Relaxed structures from a DFT study of In on Ga's site at the I1 stacking fault on (0001) in GaN (P63mc)

They can include metastable forms and reference structures, such as a clean host or a free molecule. Learned potentials proposed many of the starting structures, and made any amorphous part.

A guest at one site (Ga107InN108), relaxed in r2SCAN:
216
Lattice="9.551 -5.5143 0 0 11.0286 0 -1.5918 0.9191 23.3344" pbc="T T T"
N 4.775 -2.757 1.945
N 7.96 -2.758 1.948
N -0.001 0.001 1.948
N 3.184 0.001 1.947
N 6.367 0 1.944
N 1.592 2.757 1.949
N 4.774 2.756 1.947
N 7.959 2.757 1.945
N 0.001 5.514 1.948
N 3.182 5.514 1.948
N 6.367 5.514 1.944
N 1.591 8.271 1.944
Ga 4.776 -0.92 2.583
Ga 7.958 -0.919 2.582
Ga 0.001 1.838 2.589
Ga 3.182 1.838 2.589
Ga 6.368 1.837 2.583
Ga 1.592 4.594 2.589
Ga 4.776 4.595 2.582
Ga 7.958 4.595 2.583
Ga 0 7.353 2.583
Ga 3.183 7.353 2.583
Ga 6.366 7.351 2.583
Ga 1.592 10.108 2.582
N 4.778 -0.92 4.533
N 7.956 -0.918 4.532
N 0 1.838 4.543
N 3.183 1.838 4.542
N 6.369 1.836 4.533
N 1.591 4.594 4.543
N 4.778 4.596 4.532
N 7.956 4.594 4.533
N 0 7.355 4.533
N 3.183 7.355 4.533
N 6.365 7.35 4.533
N 1.592 10.106 4.532
Ga 4.775 -2.758 5.174
Ga 7.953 -2.755 5.169
Ga 3.184 -0.006 5.169
Ga 6.366 0 5.176
Ga 1.591 2.757 5.188
Ga 4.781 2.759 5.169
Ga 7.959 2.757 5.174
Ga -0.005 5.517 5.169
Ga 3.188 5.517 5.169
Ga 6.368 5.514 5.176
Ga 1.591 8.27 5.176
Ga -0.001 11.022 5.169
N 4.775 -2.758 7.124
N 7.946 -2.753 7.116
N 3.185 -0.014 7.116
N 6.366 0 7.129
N 4.788 2.762 7.116
N 7.959 2.757 7.124
N -0.011 5.522 7.116
N 3.194 5.522 7.116
N 6.368 5.514 7.129
N 1.591 8.27 7.129
N -0.003 11.014 7.116
N 1.591 2.757 7.154
Ga -0.027 1.822 7.742
Ga 3.21 1.822 7.742
Ga 1.591 4.626 7.742
Ga 1.591 -0.92 7.767
Ga 4.779 -0.924 7.769
Ga 7.959 -0.919 7.767
Ga 6.373 1.837 7.769
Ga 4.775 4.595 7.767
Ga 7.955 4.59 7.769
Ga -0.003 7.357 7.769
Ga 3.185 7.357 7.769
Ga 6.361 7.351 7.769
N 1.591 -0.913 9.723
N 4.795 -0.937 9.722
N 7.964 -0.923 9.723
N -0.132 1.761 9.674
N 3.315 1.762 9.674
N 6.392 1.829 9.722
N 4.77 4.592 9.723
N 7.939 4.577 9.722
N 1.591 4.747 9.674
N 6.341 7.343 9.722
N -0.006 7.378 9.722
N 3.189 7.378 9.722
Ga 4.775 -2.758 10.368
Ga 7.919 -2.762 10.363
Ga 3.207 -0.032 10.363
Ga 6.372 -0.003 10.363
In 1.591 2.757 10.361
Ga 4.815 2.752 10.363
Ga 7.959 2.757 10.368
Ga 6.362 5.511 10.363
Ga -0.016 5.55 10.363
Ga 3.199 5.55 10.363
Ga 1.591 8.276 10.363
Ga -0.024 10.996 10.363
N 4.775 -2.758 12.324
N 7.957 -2.756 12.322
N 3.182 -0.003 12.322
N 6.366 0 12.32
N 4.777 2.758 12.322
N 7.959 2.757 12.324
N -0.003 5.514 12.322
N 3.185 5.514 12.322
N 6.368 5.514 12.32
N 1.591 8.27 12.32
N 0 11.026 12.322
N 1.591 2.757 12.479
Ga 7.96 -4.595 12.965
Ga 6.364 -1.837 12.968
Ga 1.591 0.898 13.001
Ga 4.774 0.919 12.966
Ga 7.956 0.92 12.968
Ga -0.018 3.686 13.001
Ga 3.201 3.686 13.001
Ga 6.369 3.677 12.968
Ga 1.591 6.432 12.965
Ga 4.778 6.434 12.968
Ga -0.001 9.187 12.968
Ga 3.183 9.187 12.968
N 7.96 -4.595 14.92
N 6.365 -1.838 14.92
N 1.591 0.906 14.946
N 4.774 0.919 14.92
N 7.957 0.92 14.92
N -0.012 3.682 14.946
N 3.194 3.682 14.946
N 6.368 3.676 14.92
N 1.591 6.432 14.92
N 4.776 6.434 14.92
N -0.001 9.189 14.92
N 3.183 9.189 14.92
Ga 4.775 -2.758 15.559
Ga 7.953 -2.759 15.569
Ga 3.187 -0.005 15.569
Ga 6.366 0 15.559
Ga 1.591 2.757 15.557
Ga 4.781 2.755 15.569
Ga 7.959 2.757 15.559
Ga -0.002 5.52 15.569
Ga 3.185 5.52 15.569
Ga 6.367 5.514 15.559
Ga 1.591 8.271 15.559
Ga -0.005 11.024 15.569
N 4.775 -2.758 17.511
N 7.956 -2.759 17.518
N 3.186 -0.002 17.518
N 6.368 -0.001 17.511
N 1.591 2.757 17.512
N 4.778 2.755 17.518
N 7.959 2.757 17.511
N 0 5.517 17.518
N 3.183 5.517 17.518
N 6.366 5.514 17.511
N 1.591 8.272 17.511
N -0.003 11.027 17.518
Ga 1.591 0.919 18.15
Ga 3.183 3.676 18.15
Ga 6.366 -1.838 18.153
Ga 4.777 0.918 18.155
Ga 7.958 0.919 18.153
Ga 0 3.676 18.15
Ga 6.368 3.676 18.153
Ga 1.591 6.435 18.155
Ga 4.776 6.434 18.153
Ga 7.957 6.432 18.155
Ga -0.001 9.189 18.153
Ga 3.184 9.189 18.153
N 7.958 -4.596 20.105
N 6.367 -1.838 20.103
N 1.591 0.919 20.102
N 4.776 0.918 20.105
N 7.958 0.919 20.103
N -0.001 3.676 20.102
N 3.183 3.676 20.102
N 6.368 3.676 20.103
N 1.591 6.433 20.105
N 4.776 6.433 20.104
N 0 9.189 20.104
N 3.183 9.189 20.103
Ga 4.775 -2.757 20.742
Ga 7.959 -2.757 20.741
Ga 0 0 20.741
Ga 3.183 0 20.74
Ga 6.367 0 20.743
Ga 1.591 2.757 20.74
Ga 4.775 2.757 20.74
Ga 7.959 2.757 20.742
Ga -0.001 5.514 20.741
Ga 3.183 5.514 20.741
Ga 6.367 5.514 20.742
Ga 1.592 8.271 20.742
N 4.776 -2.757 22.692
N 7.959 -2.757 22.692
N 0 0 22.692
N 3.183 0 22.691
N 6.368 -0.001 22.693
N 1.591 2.757 22.692
N 4.775 2.757 22.691
N 7.959 2.756 22.692
N 0 5.514 22.692
N 3.183 5.514 22.692
N 6.367 5.514 22.692
N 1.592 8.271 22.692
Ga 3.183 -1.838 23.329
Ga 6.368 -1.839 23.331
Ga -1.592 0.919 23.331
Ga 1.592 0.919 23.33
Ga 4.775 0.919 23.328
Ga 0 3.676 23.331
Ga 3.183 3.675 23.33
Ga 6.367 3.676 23.329
Ga -1.591 6.433 23.331
Ga 1.591 6.433 23.331
Ga 4.775 6.433 23.329
Ga 0 9.19 23.329

A guest at one site (Ga107InN108), relaxed in r2SCAN:
216
Lattice="9.551 -5.5143 0 0 11.0286 0 -1.5918 0.9191 23.3344" pbc="T T T"
Ga 4.776 -2.757 -0.002
Ga 7.96 -2.757 0
Ga 0 -0.001 -0.001
Ga 3.184 0 -0.002
Ga 6.367 -0.001 -0.002
Ga 1.592 2.757 -0.001
Ga 4.775 2.757 -0.002
Ga 7.959 2.757 0
Ga 0 5.514 -0.001
Ga 3.184 5.514 0
Ga 6.368 5.514 -0.001
Ga 1.592 8.272 -0.002
N 4.776 -2.757 1.949
N 7.96 -2.758 1.95
N 3.184 0 1.949
N 6.368 -0.001 1.949
N 1.592 2.757 1.95
N 4.775 2.757 1.949
N 0 5.514 1.95
N 6.368 5.514 1.95
N 1.592 8.272 1.949
N 0 0 1.95
N 7.959 2.757 1.95
N 3.184 5.514 1.95
Ga 6.368 -3.676 2.587
Ga 1.592 -0.919 2.588
Ga 4.776 -0.919 2.588
Ga 7.959 -0.919 2.587
Ga 0 1.838 2.588
Ga 3.184 1.838 2.588
Ga 6.367 1.838 2.586
Ga 1.592 4.595 2.588
Ga 4.776 4.595 2.587
Ga 7.959 4.595 2.588
Ga 0.001 7.353 2.587
Ga 3.184 7.353 2.586
N 6.368 -3.676 4.537
N 1.592 -0.919 4.54
N 4.776 -0.92 4.539
N 7.96 -0.92 4.537
N 0 1.838 4.54
N 3.184 1.838 4.54
N 6.367 1.838 4.537
N 1.592 4.596 4.54
N 4.775 4.594 4.537
N 7.959 4.595 4.54
N 0.001 7.353 4.537
N 3.183 7.353 4.537
Ga 7.959 -2.757 5.177
Ga 0 0 5.178
Ga 3.184 0 5.177
Ga 6.369 0 5.175
Ga 1.592 2.757 5.178
Ga 4.776 2.757 5.177
Ga 7.959 2.755 5.175
Ga -0.001 5.516 5.175
Ga 3.185 5.516 5.175
Ga 6.366 5.514 5.175
Ga 1.592 8.271 5.177
Ga 4.776 8.269 5.175
N 7.959 -2.757 7.129
N 3.186 -0.002 7.13
N 6.372 0 7.125
N 1.592 2.76 7.13
N 4.776 2.757 7.129
N 7.957 2.752 7.125
N -0.003 5.518 7.125
N 3.187 5.518 7.125
N 6.363 5.514 7.125
N 1.592 8.271 7.129
N 4.778 8.267 7.125
N -0.002 11.027 7.13
Ga 1.592 -0.92 7.766
Ga 4.784 -0.924 7.756
Ga 7.962 -0.919 7.769
Ga 0 1.838 7.766
Ga 3.184 1.838 7.766
Ga 6.366 1.836 7.769
Ga 1.592 4.605 7.756
Ga 4.773 4.595 7.769
Ga 7.951 4.59 7.756
Ga 6.369 7.35 7.769
Ga -0.001 7.355 7.769
Ga 3.185 7.355 7.769
N 1.592 -0.916 9.72
N 4.797 -0.931 9.7
N 7.968 -0.922 9.722
N 0.003 1.836 9.72
N 3.181 1.836 9.72
N 6.362 1.832 9.722
N 1.592 4.62 9.7
N 4.768 4.593 9.722
N 7.938 4.583 9.7
N 6.374 7.346 9.722
N -0.002 7.361 9.722
N 3.186 7.361 9.722
Ga 3.209 -0.015 10.328
Ga 1.592 2.786 10.328
Ga -0.025 11.014 10.328
Ga 4.785 -2.76 10.359
Ga 7.964 -2.76 10.363
Ga 6.375 -0.006 10.359
Ga 4.771 2.754 10.363
Ga 7.951 2.754 10.359
Ga 0.002 5.523 10.359
Ga 3.182 5.523 10.359
Ga 6.36 5.508 10.359
Ga 1.592 8.276 10.363
N 7.967 -2.762 12.321
N 3.313 -0.075 12.262
N 6.393 -0.011 12.314
N 7.937 2.741 12.314
N 4.768 2.753 12.321
N 1.592 2.906 12.262
N -0.003 5.542 12.314
N 3.187 5.542 12.314
N 6.342 5.503 12.314
N 1.592 8.28 12.321
N 4.798 8.255 12.314
N -0.129 10.954 12.262
Ga 6.375 -1.843 12.962
In 1.592 0.919 12.958
Ga 4.814 0.91 12.959
Ga 7.959 0.919 12.963
Ga -0.011 3.714 12.959
Ga 3.195 3.714 12.959
Ga 6.36 3.672 12.962
Ga 1.592 6.442 12.962
Ga 4.776 6.433 12.963
Ga 7.921 6.424 12.959
Ga -0.027 9.162 12.959
Ga 3.211 9.161 12.959
N 3.187 -1.838 14.916
N 6.37 -1.84 14.917
N 4.777 0.916 14.916
N 7.959 0.919 14.917
N 0.002 3.679 14.916
N 3.182 3.679 14.916
N 6.365 3.675 14.917
N 1.592 6.436 14.917
N 4.776 6.433 14.917
N 7.958 6.43 14.916
N -0.003 9.191 14.916
N 1.592 0.919 15.072
Ga 4.779 -2.759 15.559
Ga 7.962 -2.759 15.556
Ga 3.202 -0.01 15.594
Ga 6.37 -0.002 15.559
Ga 1.592 2.778 15.594
Ga 4.773 2.755 15.556
Ga 7.956 2.755 15.559
Ga 0 5.518 15.559
Ga 3.184 5.518 15.559
Ga 6.365 5.512 15.559
Ga 1.592 8.275 15.557
Ga -0.018 11.018 15.594
N 4.777 -2.758 17.511
N 7.961 -2.758 17.511
N 3.195 -0.006 17.538
N 6.369 -0.001 17.511
N 1.592 2.769 17.538
N 4.774 2.756 17.511
N 7.958 2.756 17.511
N 0 5.516 17.511
N 3.184 5.516 17.511
N 6.366 5.514 17.511
N 1.592 8.273 17.511
N -0.011 11.022 17.539
Ga 6.368 -1.839 18.151
Ga 1.592 0.919 18.15
Ga 4.782 0.92 18.161
Ga 7.959 0.919 18.151
Ga -0.004 3.681 18.161
Ga 3.188 3.681 18.161
Ga 6.367 3.676 18.151
Ga 1.592 6.434 18.151
Ga 4.776 6.433 18.151
Ga 7.953 6.435 18.161
Ga -0.002 9.184 18.161
Ga 3.186 9.184 18.161
N 7.957 -4.594 20.11
N 6.367 -1.838 20.103
N 1.592 0.919 20.105
N 4.778 0.92 20.11
N 7.959 0.919 20.103
N -0.003 3.678 20.11
N 3.186 3.678 20.11
N 6.368 3.676 20.103
N 1.592 6.433 20.103
N 4.776 6.433 20.103
N 0 9.187 20.11
N 3.184 9.187 20.11
Ga 4.777 -2.758 20.744
Ga 7.958 -2.756 20.747
Ga 0 0 20.742
Ga 3.184 0 20.742
Ga 6.369 -0.001 20.744
Ga 1.592 2.757 20.742
Ga 4.777 2.758 20.747
Ga 7.958 2.756 20.744
Ga 0 5.516 20.744
Ga 3.184 5.516 20.744
Ga 6.366 5.514 20.745
Ga 1.592 8.269 20.747
N 4.777 -2.758 22.695
N 7.959 -2.757 22.697
N 0 0 22.694
N 3.184 0 22.694
N 6.368 -0.001 22.695
N 1.592 2.757 22.694
N 4.776 2.757 22.697
N 7.959 2.757 22.695
N 0 5.515 22.695
N 3.184 5.515 22.695
N 6.367 5.514 22.695
N 1.592 8.271 22.697

A guest at one site (Ga107InN108), relaxed in r2SCAN:
216
Lattice="9.551 -5.5143 0 0 11.0286 0 -1.5918 0.9191 23.3344" pbc="T T T"
N 7.957 -2.755 1.94
N 3.184 0.001 1.949
N 6.37 -0.001 1.938
N 1.592 2.757 1.949
N 4.775 2.757 1.949
N 7.961 2.759 1.94
N -0.003 5.515 1.94
N 3.184 5.517 1.938
N 6.37 5.515 1.94
N 1.592 8.269 1.94
N 4.775 8.269 1.94
N -0.002 11.027 1.938
Ga 6.367 -3.676 2.581
Ga 4.781 -0.923 2.576
Ga 7.96 -0.919 2.583
Ga -0.006 1.835 2.575
Ga 3.184 1.838 2.594
Ga 6.373 1.835 2.575
Ga 1.591 4.602 2.576
Ga 4.776 4.602 2.575
Ga 7.959 4.595 2.583
Ga 0 7.352 2.581
Ga 3.184 7.353 2.583
Ga 1.587 10.106 2.576
N 6.367 -3.676 4.531
N 4.786 -0.928 4.523
N 7.959 -0.919 4.536
N -0.013 1.833 4.523
N 6.381 1.833 4.523
N 1.59 4.609 4.523
N 4.778 4.609 4.523
N 7.959 4.595 4.536
N 0 7.352 4.531
N 3.184 7.353 4.536
N 1.581 10.101 4.523
N 3.184 1.838 4.56
Ga 3.184 -0.031 5.149
Ga 1.565 2.773 5.148
Ga 4.802 2.773 5.148
Ga 7.954 -2.756 5.175
Ga 0.001 0 5.175
Ga 6.367 0 5.175
Ga 7.965 2.758 5.175
Ga -0.004 5.519 5.175
Ga 3.184 5.514 5.175
Ga 6.371 5.519 5.175
Ga 1.59 8.266 5.175
Ga 4.778 8.266 5.175
N 7.933 -2.748 7.128
N 3.184 -0.151 7.079
N 0.008 0.004 7.132
N 6.36 0.004 7.132
N 1.46 2.833 7.079
N 4.907 2.833 7.079
N 7.986 2.766 7.128
N -0.021 5.532 7.128
N 3.184 5.505 7.132
N 6.389 5.532 7.128
N 1.587 8.244 7.128
N 4.781 8.244 7.128
Ga 6.367 -3.676 7.777
Ga 4.787 -0.957 7.771
Ga 7.953 -0.916 7.77
Ga -0.039 1.847 7.771
In 3.184 1.838 7.769
Ga 6.407 1.847 7.771
Ga 1.565 4.625 7.771
Ga 4.803 4.625 7.771
Ga 7.966 4.599 7.77
Ga 3.184 7.345 7.771
Ga 0 7.352 7.777
Ga 1.58 10.072 7.771
N 6.367 -3.676 9.732
N 4.774 -0.922 9.729
N 7.957 -0.918 9.726
N -0.002 1.841 9.729
N 6.369 1.841 9.729
N 1.588 4.595 9.729
N 4.779 4.595 9.729
N 7.962 4.597 9.726
N 3.184 7.349 9.726
N 0 7.352 9.732
N 1.594 10.106 9.729
N 3.184 1.838 9.884
Ga 7.956 -2.754 10.37
Ga 0.003 0.002 10.366
Ga 3.184 -0.02 10.406
Ga 6.365 0.002 10.366
Ga 1.575 2.767 10.406
Ga 4.793 2.767 10.406
Ga 7.962 2.76 10.37
Ga -0.004 5.515 10.37
Ga 3.184 5.511 10.366
Ga 6.372 5.515 10.37
Ga 1.593 8.267 10.37
Ga 4.774 8.267 10.37
N 7.957 -2.755 12.324
N 0.002 0.001 12.322
N 6.365 0.001 12.322
N 7.961 2.76 12.324
N -0.003 5.515 12.324
N 3.184 5.512 12.322
N 6.371 5.515 12.324
N 1.593 8.268 12.324
N 4.774 8.268 12.324
N 3.184 -0.013 12.353
N 1.581 2.764 12.353
N 4.787 2.764 12.353
Ga 7.961 -4.593 12.966
Ga 6.364 -1.837 12.966
Ga 1.591 0.919 12.975
Ga 4.776 0.919 12.975
Ga 7.957 0.921 12.966
Ga -0.009 3.681 12.979
Ga 3.184 3.677 12.975
Ga 6.377 3.681 12.979
Ga 1.591 6.43 12.966
Ga 4.776 6.43 12.966
Ga 0.003 9.191 12.966
Ga 3.184 9.18 12.979
N 7.96 -4.594 14.918
N 6.366 -1.838 14.918
N 1.591 0.919 14.925
N 4.776 0.919 14.925
N 7.958 0.92 14.918
N -0.004 3.678 14.927
N 3.184 3.677 14.925
N 6.371 3.678 14.927
N 1.591 6.432 14.918
N 4.776 6.432 14.918
N 0.001 9.191 14.918
N 3.184 9.186 14.927
Ga 7.957 -2.757 15.56
Ga -0.001 0 15.559
Ga 3.184 -0.002 15.56
Ga 6.368 0 15.559
Ga 1.59 2.758 15.56
Ga 4.777 2.758 15.56
Ga 7.962 2.757 15.56
Ga -0.001 5.516 15.56
Ga 3.184 5.515 15.559
Ga 6.369 5.516 15.56
Ga 1.591 8.269 15.56
Ga 4.777 8.269 15.56
N 4.776 -2.758 17.51
N 7.959 -2.757 17.51
N -0.001 0 17.51
N 3.184 0 17.511
N 6.368 0 17.51
N 1.591 2.757 17.511
N 4.776 2.757 17.511
N 7.96 2.757 17.51
N 0 5.515 17.51
N 3.184 5.515 17.51
N 6.368 5.515 17.51
N 1.591 8.271 17.51
Ga 7.96 -4.595 18.149
Ga 3.184 -1.838 18.147
Ga 6.367 -1.838 18.149
Ga 1.592 0.919 18.148
Ga 4.775 0.919 18.148
Ga 7.959 0.919 18.149
Ga 0 3.676 18.148
Ga 3.184 3.676 18.148
Ga 6.368 3.676 18.147
Ga 1.592 6.433 18.149
Ga 4.775 6.433 18.149
Ga 0 9.191 18.149
N 7.96 -4.595 20.1
N 3.184 -1.838 20.098
N 6.368 -1.838 20.099
N 1.592 0.919 20.099
N 4.775 0.919 20.099
N 7.96 0.919 20.099
N 0 3.676 20.099
N 3.183 3.676 20.099
N 6.367 3.676 20.098
N 1.592 6.433 20.1
N 4.775 6.433 20.099
N 0 9.191 20.099
Ga 4.775 -2.757 20.736
Ga 7.96 -2.757 20.738
Ga 0.001 0 20.738
Ga 3.183 0 20.737
Ga 6.367 0 20.735
Ga 1.592 2.757 20.738
Ga 4.775 2.758 20.737
Ga 7.959 2.757 20.736
Ga 0 5.514 20.738
Ga 3.184 5.514 20.738
Ga 6.367 5.514 20.735
Ga 1.592 8.272 20.735
N 4.776 -2.757 22.686
N 7.96 -2.756 22.689
N 0.001 0 22.689
N 3.183 0 22.689
N 6.367 0 22.685
N 1.592 2.757 22.69
N 4.775 2.758 22.689
N 7.959 2.757 22.686
N 0 5.513 22.689
N 3.184 5.513 22.689
N 6.367 5.514 22.685
N 1.592 8.272 22.685
Ga 7.958 -4.596 23.323
Ga 6.366 -1.837 23.324
Ga 1.592 0.92 23.33
Ga 4.776 0.919 23.323
Ga 7.958 0.919 23.324
Ga 0.001 3.676 23.33
Ga 3.183 3.676 23.33
Ga 6.368 3.677 23.324
Ga 1.592 6.434 23.323
Ga 4.777 6.434 23.324
Ga 0 9.189 23.324
Ga 3.183 9.189 23.324

A guest at one site (Ga107InN108), relaxed in r2SCAN:
216
Lattice="9.551 -5.5143 0 0 11.0286 0 -1.5918 0.9191 23.3344" pbc="T T T"
Ga 7.958 -2.757 0.003
Ga 3.184 0 0
Ga 6.37 -0.001 0.005
Ga 1.592 2.757 0.001
Ga 4.776 2.757 0
Ga 7.961 2.757 0.003
Ga -0.001 5.515 0.003
Ga 3.184 5.516 0.005
Ga 6.369 5.515 0.003
Ga 1.592 8.27 0.003
Ga 4.776 8.27 0.003
Ga -0.001 11.027 0.005
N 4.776 -2.758 1.954
N 7.959 -2.757 1.953
N 0 0 1.955
N 3.184 0 1.952
N 6.368 -0.001 1.955
N 1.592 2.757 1.953
N 4.776 2.757 1.952
N 7.96 2.757 1.954
N 0 5.514 1.954
N 3.184 5.514 1.955
N 6.368 5.514 1.954
N 1.592 8.27 1.954
Ga 6.368 -3.676 2.592
Ga 1.593 -0.919 2.591
Ga 4.776 -0.919 2.591
Ga 7.96 -0.92 2.593
Ga 0 1.838 2.591
Ga 3.184 1.838 2.59
Ga 6.368 1.838 2.591
Ga 1.592 4.595 2.591
Ga 4.776 4.595 2.591
Ga 7.96 4.595 2.592
Ga 0 7.352 2.592
Ga 3.184 7.352 2.592
N 6.368 -3.676 4.542
N 1.592 -0.919 4.542
N 4.776 -0.919 4.542
N 7.96 -0.92 4.543
N 0.001 1.838 4.543
N 3.184 1.838 4.542
N 6.367 1.838 4.542
N 1.592 4.595 4.543
N 4.776 4.595 4.542
N 7.96 4.595 4.543
N 0.001 7.352 4.542
N 3.184 7.352 4.543
Ga 4.776 -2.757 5.179
Ga 7.96 -2.758 5.181
Ga 0.001 0 5.181
Ga 3.184 0 5.181
Ga 6.368 0 5.179
Ga 1.592 2.757 5.181
Ga 4.776 2.757 5.181
Ga 7.96 2.757 5.179
Ga 0.001 5.514 5.181
Ga 3.184 5.514 5.181
Ga 6.367 5.514 5.179
Ga 1.592 8.272 5.179
N 4.776 -2.757 7.129
N 7.96 -2.758 7.133
N 0 0 7.132
N 3.185 0 7.132
N 6.369 -0.001 7.129
N 1.592 2.757 7.132
N 4.776 2.756 7.132
N 7.96 2.757 7.129
N 0.001 5.514 7.133
N 3.183 5.514 7.132
N 6.367 5.513 7.129
N 1.592 8.272 7.129
Ga 1.592 -0.919 7.769
Ga 4.778 -0.92 7.767
Ga 7.96 -0.919 7.769
Ga 0.002 1.838 7.772
Ga 3.183 1.838 7.772
Ga 6.369 1.836 7.767
Ga 1.592 4.594 7.772
Ga 4.776 4.595 7.769
Ga 7.958 4.595 7.767
Ga 0.001 7.354 7.767
Ga 3.184 7.354 7.767
Ga 6.367 7.351 7.767
N 1.592 -0.919 9.72
N 4.78 -0.921 9.717
N 7.96 -0.92 9.72
N 0.002 1.839 9.725
N 3.183 1.839 9.725
N 6.371 1.835 9.717
N 1.592 4.594 9.725
N 4.776 4.595 9.72
N 7.956 4.594 9.717
N 6.365 7.349 9.717
N 0.002 7.356 9.717
N 3.183 7.356 9.717
Ga 4.776 -2.757 10.356
Ga 7.955 -2.76 10.352
Ga 3.189 -0.004 10.352
Ga 6.369 -0.001 10.359
Ga 1.592 2.757 10.369
Ga 4.781 2.754 10.352
Ga 7.96 2.757 10.356
Ga 0 5.52 10.352
Ga 3.185 5.52 10.352
Ga 6.367 5.513 10.359
Ga 1.592 8.273 10.359
Ga -0.004 11.025 10.352
N 4.776 -2.757 12.309
N 7.947 -2.762 12.302
N 3.194 -0.009 12.301
N 6.368 0 12.314
N 1.592 2.757 12.338
N 4.789 2.752 12.301
N 7.96 2.757 12.308
N -0.002 5.527 12.301
N 3.187 5.528 12.301
N 6.368 5.514 12.314
N 1.592 8.271 12.314
N -0.01 11.019 12.301
Ga 1.592 0.888 12.93
Ga -0.026 3.691 12.93
Ga 3.211 3.691 12.93
Ga 7.96 -4.595 12.956
Ga 6.362 -1.837 12.956
Ga 4.775 0.919 12.956
Ga 7.956 0.923 12.956
Ga 6.374 3.677 12.956
Ga 1.592 6.432 12.955
Ga 4.78 6.438 12.956
Ga -0.002 9.184 12.956
Ga 3.186 9.185 12.956
N 7.967 -4.591 14.912
N 6.342 -1.829 14.909
N 1.592 0.767 14.86
N 4.768 0.923 14.912
N 7.938 0.937 14.909
N 6.394 3.685 14.909
N -0.131 3.752 14.86
N 3.316 3.752 14.86
N 1.592 6.424 14.912
N 4.797 6.451 14.909
N -0.005 9.163 14.909
N 3.189 9.163 14.909
In 1.593 2.757 15.548
Ga 4.776 -2.757 15.557
Ga 7.921 -2.749 15.552
Ga 3.197 -0.038 15.552
Ga 6.362 0.003 15.551
Ga 4.815 2.765 15.552
Ga 7.96 2.757 15.557
Ga -0.026 5.544 15.552
Ga 3.211 5.544 15.552
Ga 6.374 5.518 15.551
Ga 1.592 8.264 15.552
Ga -0.012 10.99 15.552
N 4.776 -2.758 17.511
N 7.958 -2.755 17.509
N 3.183 -0.003 17.509
N 6.366 0.001 17.507
N 4.778 2.759 17.509
N 7.96 2.757 17.511
N -0.003 5.514 17.509
N 3.187 5.514 17.509
N 6.37 5.515 17.507
N 1.592 8.269 17.507
N 0.002 11.025 17.509
N 1.592 2.757 17.664
Ga 7.962 -4.594 18.149
Ga 4.774 0.92 18.149
Ga 1.592 6.43 18.149
Ga 6.365 -1.836 18.152
Ga 1.592 0.898 18.186
Ga 7.956 0.92 18.152
Ga -0.017 3.686 18.187
Ga 3.202 3.686 18.187
Ga 6.371 3.678 18.152
Ga 4.779 6.434 18.152
Ga 0.001 9.186 18.152
Ga 3.184 9.186 18.152
N 7.961 -4.595 20.104
N 6.366 -1.838 20.104
N 1.592 0.906 20.131
N 4.775 0.919 20.104
N 7.958 0.92 20.104
N -0.01 3.682 20.131
N 3.195 3.682 20.131
N 6.369 3.677 20.104
N 1.592 6.432 20.104
N 4.777 6.434 20.104
N 0 9.188 20.104
N 3.184 9.188 20.104
Ga 4.776 -2.758 20.744
Ga 6.367 0 20.744
Ga 1.592 2.757 20.743
Ga 7.96 2.757 20.744
Ga 6.368 5.514 20.744
Ga 1.592 8.27 20.744
Ga 7.953 -2.759 20.753
Ga 3.188 -0.005 20.753
Ga 4.782 2.755 20.753
Ga -0.001 5.52 20.753
Ga 3.186 5.52 20.753
Ga -0.004 11.024 20.753
N 4.776 -2.758 22.696
N 7.957 -2.759 22.702
N 3.187 -0.002 22.702
N 6.368 -0.001 22.696
N 1.592 2.757 22.698
N 4.779 2.755 22.702
N 7.96 2.757 22.696
N 0 5.517 22.702
N 3.184 5.517 22.702
N 6.367 5.514 22.696
N 1.592 8.272 22.696
N -0.002 11.027 22.702
